Relaxed structures from a DFT study of the aqueous cleavage of the Si-Si bond of Si(AsH2)(SiH3)(OH)-SiH3 (a cluster model of silicon with arsenic) by F⁻; 3 further explicit waters

They can include metastable forms and fragments. Learned potentials proposed many of the starting structures.

The reactants' complex (1 As, 1 F, 15 H, 4 O and 3 Si atoms, charge -1, singlet), relaxed in B3LYP-D4 in a continuum of water:
24
pbc="F F F"
O -0.346 1.356 0.333
Si -0.992 -0.174 0.284
Si -1.27 -1.092 2.433
As 0.471 -1.638 -0.926
Si -3.06 -0.018 -0.81
F 2.077 1.547 0.927
O 2.896 -0.805 1.751
O 0.338 2.227 -2.297
O 2.836 1.133 -1.544
H 0.63 1.448 0.617
H -2.087 -0.193 3.295
H 0.034 -1.32 3.113
H -1.975 -2.399 2.329
H -0.452 -2.837 -0.719
H -0.12 -1.301 -2.292
H -4.014 0.885 -0.109
H -3.672 -1.372 -0.886
H -2.873 0.491 -2.195
H 2.583 0.092 1.461
H 2.5 -1.407 1.102
H -0.061 2.034 -1.424
H 1.248 1.871 -2.189
H 2.595 1.292 -0.591
H 2.713 0.178 -1.664

The products' complex (1 As, 1 F, 15 H, 4 O and 3 Si atoms, charge -1, singlet), relaxed in B3LYP-D4 in a continuum of water:
24
pbc="F F F"
O 0.998 -0.009 -1.432
Si -0.083 -1.112 -1.796
Si -0.412 -2.748 -0.128
As -2.137 -0.136 -2.54
Si -1.085 0.714 2.322
F 0.399 -1.992 -3.117
O 2.529 -0.134 0.7
O 0.332 2.533 -1.174
O 1.906 2.573 1.169
H -1.136 0.884 0.854
H 0.862 -3.375 0.326
H -1.303 -3.836 -0.618
H -1.065 -2.144 1.065
H -2.904 -1.454 -2.476
H -2.537 0.262 -1.123
H 0.143 -0.019 2.709
H -1.097 2.045 2.98
H -2.274 -0.054 2.77
H 1.963 -0.132 -0.133
H 3.434 -0.279 0.389
H 0.554 1.561 -1.305
H -0.605 2.537 -0.927
H 2.197 1.636 1.101
H 1.323 2.676 0.384

An intermediate (1 As, 1 F, 15 H, 4 O and 3 Si atoms, charge -1, singlet), relaxed in B3LYP-D4 in a continuum of water:
24
pbc="F F F"
O -0.4 0.382 1.437
Si -0.184 1.005 -0.143
Si -0.448 3.299 -0.562
As 2.295 1.318 0.549
Si 0.561 -0.369 -1.9
F -1.916 0.642 -0.475
O -2.703 -2.016 -0.282
O -0.421 -3.475 0.453
O 1.122 -1.817 2.008
H -1.315 0.11 1.613
H -1.802 3.719 -1.038
H 0.524 3.739 -1.602
H -0.166 4.096 0.666
H 2.701 2.325 -0.526
H 2.054 2.411 1.59
H 1.255 -1.577 -1.371
H 1.569 0.379 -2.705
H -0.483 -0.855 -2.85
H -1.882 -2.489 -0.017
H -2.442 -1.077 -0.361
H -0.688 -4.214 1.019
H 0.172 -2.921 1.02
H 0.607 -0.986 1.857
H 1.991 -1.629 1.62

An intermediate (1 As, 1 F, 15 H, 4 O and 3 Si atoms, charge -1, singlet), relaxed in B3LYP-D4 in a continuum of water:
24
pbc="F F F"
O 0.6 0.155 -1.129
Si -0.402 1.443 -0.963
Si -0.122 2.54 1.1
As -2.604 0.761 -1.509
Si 2.84 -0.051 1.171
F 0.005 2.531 -2.126
O -1.837 -2.675 -0.298
O -0.332 -1.583 1.794
O -0.118 -2.166 -2.381
H 1.314 0.018 -0.384
H -1.029 3.721 1.122
H 1.271 3.016 1.307
H -0.504 1.633 2.21
H -3.174 2.139 -1.183
H -2.831 0.242 -0.093
H 3.807 -1.218 1.297
H 2.627 0.223 2.652
H 3.851 1.05 0.89
H -1.25 -2.554 -1.085
H -2.564 -2.05 -0.442
H -0.839 -1.95 1.033
H 0.429 -1.122 1.391
H 0.222 -1.332 -1.976
H 0.641 -2.768 -2.397

A reactant or product on its own (1 As, 9 H, 1 O and 3 Si atoms, singlet), relaxed in B3LYP-D4 in a continuum of water:
14
pbc="F F F"
O -0.604 0.955 -1.88
Si -0.245 0.075 -0.496
Si -0.533 1.563 1.29
Si 1.954 -0.762 -0.576
As -1.723 -1.8 -0.321
H -0.54 0.503 -2.735
H 0.369 2.744 1.198
H -0.238 0.842 2.557
H -1.94 2.046 1.335
H 2.278 -1.454 0.701
H 2.108 -1.738 -1.69
H 2.938 0.335 -0.781
H -1.033 -2.283 0.953
H -2.791 -1.025 0.446
